Relaxed surfaces of Be2Ga3BO8 (R3)

Miller indices refer to the conventional cell with roughly a = 13.0 Å, c = 8.6 Å. A slab's termination, or an adsorbate's site, needn't be the most stable one. Unless it was free, the lattice is the bulk crystal's, which may come from another functional.

A (11-20) slab (6 B, 12 Be, 18 Ga and 48 O atoms), relaxed in r2SCAN with the first 36 atoms held:
84
Lattice="8.026 0 0 3.1069 8.0719 0 0 0 25.7775" pbc="T T F"
B 4.065 3.839 10.815
Ga 5.135 6.406 10.863
Be 3.015 1.226 10.968
Be 6.699 2.898 11.13
B 7.814 5.485 11.242
Ga 5.632 0.037 11.284
O 5.238 3.445 11.633
O 7.95 4.04 11.585
O 6.876 1.352 11.659
O 1.699 1.683 11.703
O 8.997 6.289 11.667
O 2.987 4.378 11.755
O 3.621 6.954 11.762
O 6.596 6.011 11.904
O 4.144 0.777 12.067
Be 2.515 5.905 12.238
Ga 0.378 0.613 12.321
Ga 1.534 3.388 12.266
B 4.041 0.759 13.547
Ga 5.043 3.352 13.457
Be 6.279 6.148 13.507
O 5.02 5.155 13.866
O 10.32 6.009 13.867
O 6.103 7.84 13.935
O 3.739 2.134 14.041
O 5.402 0.359 14.116
O 8.142 0.669 14.127
O 1.415 3.258 14.097
O 7.506 5.626 14.344
O 6.509 2.753 14.401
Be 6.704 1.203 14.731
Ga 8.87 6.743 14.727
Ga 7.872 3.907 14.77
Ga 3.645 5.534 15
Ga 1.624 0.264 15.098
Be 2.612 2.778 15.122
O 6.885 1.3 7.39
O 8.202 3.977 7.634
O 9.063 6.227 7.643
O 3.738 1.364 7.695
O 5.034 3.984 7.694
B 9.241 4.873 7.727
O 6.52 6.557 7.882
O 2.495 4.407 7.998
O 3.794 6.823 8.119
Ga 10.193 7.675 8.096
Ga 5.368 2.075 8.212
Be 7.89 2.33 8.189
Be 3.962 5.128 8.303
Ga 5.378 7.96 8.26
O 1.216 1.566 8.384
Ga 2.673 2.638 8.456
Ga 6.576 4.68 8.476
Be 7.858 6.776 8.752
O 6.721 2.854 9.401
O 8.739 8.031 9.379
O 7.62 5.595 9.811
O 4.444 4.959 9.919
O 3.558 2.644 10.114
O 5.746 7.984 10.088
O 3.239 4.01 15.901
O 4.349 6.84 16.023
O 2.129 1.648 16.168
O 6.891 0.961 16.367
O 9.07 6.711 16.593
O 7.772 3.987 16.662
B 9.794 7.86 17.301
Ga 7.769 2.182 17.509
Be 8.796 5.354 17.634
Be 4.208 6.941 17.632
B 2.323 1.483 17.687
Ga 3.224 4.082 17.792
Ga 6.268 4.538 17.876
O 4.65 5.303 18.028
O 10.892 7.561 18.034
O 5.557 8.067 17.954
O 3.609 2.225 18.055
Ga 7.168 7.43 18.236
O 5.503 0.369 18.266
Be 5.081 1.843 18.281
O 1.255 2.014 18.384
O 6.241 2.814 18.442
O 9.838 4.785 18.48
O 7.466 5.729 18.528

A (0001) slab (12 B, 24 Be, 36 Ga and 96 O atoms), relaxed in r2SCAN with the first 78 atoms held:
168
Lattice="12.9735 0 0 6.4868 11.2354 0 0 0 24.4125" pbc="T T F"
Be 11.903 5.185 10.049
Be 15.505 7.716 10.049
Be 11.512 9.57 10.049
Ga 2.615 0.133 10.109
Ga 11.551 2.198 10.109
O 10.878 3.895 10.067
O 17.135 7.473 10.067
Ga 5.295 8.904 10.109
O 10.908 11.103 10.067
Ga 5.392 1.42 10.231
O 13.347 2.471 10.249
Ga 9.047 3.959 10.231
Ga 5.021 5.856 10.231
O 8.44 9.677 10.249
O 17.134 10.323 10.249
O 8.366 2.223 10.261
O 4.229 2.879 10.261
O 6.866 6.133 10.261
O 12.708 5.269 11.426
O 15.03 8.371 11.426
O 11.182 8.831 11.426
Ga 14.552 5.243 11.458
Ga 10.238 7.247 11.458
Ga 14.131 9.981 11.458
O 8.685 0.251 11.614
O 1.997 0.981 11.582
O 11.125 1.239 11.582
B 8.023 1.577 11.561
Be 14.236 2.373 11.629
B 3.841 3.498 11.561
O 2.362 3.588 11.614
B 7.596 6.16 11.561
O 8.413 7.396 11.614
O 6.338 9.015 11.582
Be 7.911 8.956 11.629
Be 16.774 11.142 11.629
O 6.514 1.363 11.676
O 4.41 4.913 11.676
O 8.536 4.96 11.676
O 8.448 2.393 12.736
O 4.335 2.723 12.736
O 6.678 6.12 12.736
Be 5.416 1.44 12.932
Be 9.018 3.971 12.932
Be 5.026 5.825 12.932
O 4.391 0.15 12.95
O 10.648 3.728 12.95
Ga 11.781 5.159 12.992
O 4.421 7.358 12.95
Ga 15.588 7.623 12.992
Ga 11.551 9.688 12.992
Ga 2.561 0.214 13.114
Ga 11.508 2.11 13.114
O 13.352 2.388 13.144
O 14.927 5.931 13.132
O 10.647 6.578 13.132
Ga 5.392 8.911 13.114
O 8.366 9.713 13.144
O 13.347 9.961 13.132
O 17.203 10.369 13.144
O 6.222 1.523 14.309
Ga 8.065 1.497 14.341
Ga 3.751 3.502 14.341
O 8.543 4.626 14.309
O 4.695 5.086 14.309
Ga 7.644 6.236 14.341
B 14.083 2.415 14.444
B 8.023 9.067 14.444
B 16.814 10.989 14.444
O 14.9 3.651 14.497
Be 14.398 5.211 14.512
O 12.825 5.27 14.465
Be 10.287 7.397 14.512
O 8.685 7.741 14.497
O 14.971 8.472 14.465
O 11.125 8.729 14.465
Be 14.236 9.863 14.512
O 15.335 11.079 14.497
O 7.619 2.343 6.738
O 4.706 3.466 6.738
O 7.135 5.427 6.738
O 4.536 0.525 6.951
Ga 5.791 2.034 7.013
O 10.25 3.666 6.951
Ga 8.317 3.998 7.013
Ga 5.353 5.203 7.013
O 4.673 7.044 6.951
Be 3.046 0.363 7.438
Be 11.137 2.456 7.438
O 12.595 3.005 7.398
Be 5.278 8.416 7.438
O 17.047 9.406 7.398
O 9.278 10.06 7.398
Ga 11.667 4.846 7.519
O 14.852 6.218 7.486
O 10.933 6.499 7.486
Ga 15.917 7.681 7.519
O 13.136 9.753 7.486
Ga 11.337 9.944 7.519
O 2.193 1.14 8.501
O 10.889 1.329 8.501
Ga 14.041 2.69 8.54
O 6.378 8.766 8.501
Ga 8.283 8.966 8.54
Ga 16.597 10.815 8.54
O 15.211 4.083 8.619
B 14.497 5.496 8.647
B 10.484 7.168 8.647
O 8.904 7.256 8.619
B 13.939 9.807 8.647
O 14.805 11.132 8.619
O 6.325 1.641 8.751
O 8.39 4.657 8.751
O 4.745 4.937 8.751
O 13.007 5.177 8.819
O 10.953 8.618 8.819
O 14.96 8.676 8.819
Be 7.818 1.362 8.895
Be 3.757 3.784 8.895
Be 7.885 6.089 8.895
O 14.967 6.15 9.912
O 10.816 6.434 9.912
O 13.138 9.887 9.912
O 2.055 1.208 14.601
O 10.9 1.176 14.601
O 6.505 8.851 14.601
O 13.115 2.401 15.512
O 8.495 9.912 15.512
O 17.31 10.158 15.512
Be 2.625 0.184 15.838
Be 11.502 2.181 15.838
Be 5.334 8.87 15.838
O 4.225 0.005 15.955
Ga 5.421 1.439 16.038
O 8.533 2.196 15.989
O 4.122 2.748 15.989
O 10.856 3.657 15.955
Ga 9.016 3.975 16.038
Ga 11.785 5.238 16.041
Ga 5.023 5.821 16.038
O 14.895 5.757 16.044
O 6.806 6.292 15.989
O 10.512 6.693 16.044
O 4.378 7.574 15.955
Ga 15.518 7.587 16.041
Ga 11.617 9.646 16.041
O 13.514 10.021 16.044
B 14.27 4.834 16.975
B 10.024 7.696 16.975
B 14.626 9.942 16.975
Be 7.975 1.208 17.07
Ga 13.723 1.862 17.146
Be 3.545 3.725 17.07
Be 7.94 6.303 17.07
Ga 7.725 9.655 17.146
Ga 17.473 10.953 17.146
O 1.754 0.342 17.293
O 11.8 1.348 17.293
O 14.888 3.607 17.34
O 8.654 7.774 17.34
O 5.906 9.545 17.293
O 15.379 11.09 17.34
O 6.537 1.233 17.394
O 4.286 4.958 17.394
O 8.638 5.045 17.394
O 13.011 5.067 17.368
O 10.856 8.669 17.368
O 15.053 8.734 17.368

A (02-21) slab (9 B, 18 Be, 27 Ga and 72 O atoms), relaxed in r2SCAN with the first 46 atoms held:
126
Lattice="9.4526 0 0 -0.5497 9.4366 0 0 0 27.9053" pbc="T T F"
Ga 8.946 5.876 11.183
O 3.935 8.061 11.171
Ga 3.866 3.68 11.513
Ga 9.229 1.85 11.681
O 2.94 0.33 12.106
O 5.328 0.645 12.248
B 3.695 9.07 12.294
O 0.003 0.202 12.39
O 5.417 3.294 12.442
O 5.413 6.274 12.46
Be 7.832 8.49 12.465
Be 1.165 4.338 12.645
Ga 6.456 4.783 12.594
O 8.744 7.004 12.656
O 2.591 3.646 12.845
O -0.038 3.233 12.859
Ga 1.545 0.047 13.313
Be 5.609 1.891 13.275
O 3.765 8.324 13.585
Ga 5.454 7.534 13.806
O 6.86 8.715 13.766
O 0.812 5.456 13.862
B 0.063 6.746 13.906
O 7.146 1.655 14.088
O 1.085 7.857 14.148
O 7.266 4.604 14.201
Ga 2.867 2.618 14.326
Ga 8.284 3.118 14.304
O 4.525 1.903 14.417
O 1.497 1.428 14.526
B 7.448 0.366 14.773
Be 2.634 7.904 14.768
O 8.569 6.729 15.047
Be 7.342 5.684 15.344
O 5.929 6.523 15.279
O 8.78 0.373 15.447
O 2.955 6.495 15.447
Ga 1.699 5.145 15.487
O 6.398 0.064 15.843
Be 0.463 1.572 15.801
O 2.736 3.651 15.821
Ga 4.769 0.898 15.894
O 9.211 3.083 15.882
O 2.838 9.122 15.859
Ga 8.592 8.139 16.224
Ga 4.503 6.309 16.392
O 1.178 7.785 7.362
O 3.895 5.262 7.507
O 0.916 1.687 7.55
O 0.043 5.393 7.618
Ga 2.86 6.778 7.591
O 7.115 5.245 7.661
Ga 1.589 0.11 7.879
O 4.066 2.648 8.017
Be 3.251 3.9 8.043
B 8.349 4.784 7.996
O 3.824 8.262 8.092
O 6.559 8.714 8.201
Be 5.148 9.172 8.265
Be 0.351 6.675 8.398
Ga 5.553 5.029 8.542
Ga 0.728 2.896 8.922
O 8.466 3.655 8.872
O 2.095 4.183 9.065
O 5.419 0.971 9.235
B 4.717 2.306 9.214
O 1.995 6.548 9.353
O 5.736 3.44 9.536
Ga 7.048 7.59 9.481
O 2.28 0.093 9.567
O 8.792 6.947 9.624
Ga 2.904 8.217 9.746
O 5.594 6.426 9.751
Be 7.297 3.406 10.082
B 2.181 5.256 10.101
O 3.757 2.252 10.379
O 1.149 2.09 10.538
Be 2.53 1.266 10.64
O 3.516 5.303 10.718
Ga 6.455 0.618 10.774
O 7.635 2.022 10.805
O 7.562 4.689 11.121
O 1.143 5.079 11.145
Be 4.674 6.539 11.063
O 6.93 8.545 11.1
O 7.678 4.793 16.776
O 0.58 5.19 16.894
B 9.016 4.154 16.979
O 4.77 4.637 17.064
O 1.126 1.203 17.244
Be 3.636 3.513 17.155
O 0.663 7.773 17.159
Be 5.885 8.747 17.317
Ga 1.732 9.216 17.289
O 4.548 1.994 17.405
O 4.687 7.715 17.522
O 7.351 8.142 17.659
Ga 6.318 4.42 17.979
Be 0.879 6.399 17.96
O 9.109 3.554 18.323
O 2.666 3.749 18.392
O 6.08 0.458 18.542
B 5.372 1.749 18.64
O 2.443 6.215 18.563
Ga 0.671 2.051 18.809
O 6.359 2.819 18.873
O 2.492 9.026 18.941
Ga 3.647 7.614 19.061
B 2.678 4.995 19.249
O -0.148 6.293 19.171
Ga 7.642 7.002 19.189
O 6.366 5.711 19.274
Ga 7.505 0.108 19.645
O 8.56 1.533 19.713
Be 3.173 0.811 19.778
O 4.455 1.703 19.845
Be 7.713 2.87 19.763
O 4.024 4.814 19.979
O 1.969 1.715 20.115
Ga 3.229 3.125 20.116
Ga -0.015 4.713 20.071
Be 5.101 5.932 20.177
O 1.769 4.597 20.368
O 4.608 7.313 20.49
O 7.486 8.165 20.549
O 8.066 3.913 20.793

A (10-11) slab (6 B, 12 Be, 18 Ga and 48 O atoms), relaxed in r2SCAN with the first 35 atoms held:
84
Lattice="8.026 0 0 -2.4595 7.6398 0 0 0 28.3062" pbc="T T F"
O 3.874 1.369 11.191
Be 5.072 0.244 11.325
B 2.247 4.969 11.574
Ga 2.306 1.14 12.098
Ga -0.432 5.777 12.156
O 1.029 4.685 12.37
Be 4.974 4.345 12.456
O 3.431 5.033 12.481
O -0.547 2.567 12.68
O 5.644 0.223 12.816
O 6.08 5.303 13.096
O 0.151 7.272 13.074
O 1.94 2.409 13.332
Be 0.713 3.397 13.333
O 4.754 3.017 13.406
Ga 6.105 1.804 13.601
Ga 3.172 6.319 13.824
Ga 3.303 2.675 14.483
Be 0.555 7.216 14.667
Ga 5.945 5.743 14.86
O 1.684 6.045 14.866
O 0.536 3.927 14.996
O 4.416 6.695 15.138
O 6.737 1.623 15.285
O 3.573 1.07 15.396
O -0.76 6.833 15.442
O 2.943 4.085 15.593
B 1.581 4.78 15.632
O 5.682 4.24 15.862
Ga -0.836 3.201 16.031
Be 6.699 0.322 16.171
Be 4.245 4.008 16.635
B 4.065 1.086 16.804
O 5.238 0.184 16.901
O 1.28 5.087 17.061
O 1.486 1.97 6.888
O 6.351 2.378 7.157
Ga -0.084 2.006 7.747
Ga 2.822 1.44 7.858
Be 5.442 3.268 7.902
O 1.256 4.852 8.363
O 3.129 7.221 8.376
O 4.063 2.602 8.462
O 7.895 0.197 8.694
O 5.736 4.572 8.667
O 0.156 7.599 8.865
Ga 1.633 6.421 9.027
B 6.561 0.13 9.087
Be 1.244 3.879 9.444
O 0.127 2.837 9.523
Be -1.282 7.37 9.617
B 6.015 4.784 9.928
O 6.259 0.764 10.335
Ga 3.982 2.937 10.262
O -1.189 5.817 10.398
O 2.409 3.878 10.589
O 5.393 3.96 10.93
O 2.047 6.319 10.914
O 1.005 0.636 10.979
Ga -0.374 1.845 10.96
O 4.471 2.462 17.24
Ga -0.965 7.317 17.185
O -0.16 0.499 17.304
O 2.941 0.689 17.673
O -0.144 2.879 17.741
O 4.095 5.179 17.759
Ga 2.581 6.22 17.786
Be 0.692 4.111 18.247
B -0.224 1.517 18.395
O -1.057 6.222 18.669
Be 2.55 1.538 18.977
Ga 5.046 2.417 19.129
Ga 5.332 5.334 19.12
O 6.579 1.284 19.168
O 0.986 1.346 19.27
O 2.446 6.834 19.542
O 1.209 4.351 19.608
O 5.863 3.837 19.815
Be 3.768 7.582 19.842
O 3.566 1.902 19.946
Ga 1.017 5.923 20.317
Ga -1.394 7.416 20.271
O 4.934 6.729 20.351
O -0.076 6.867 21.326
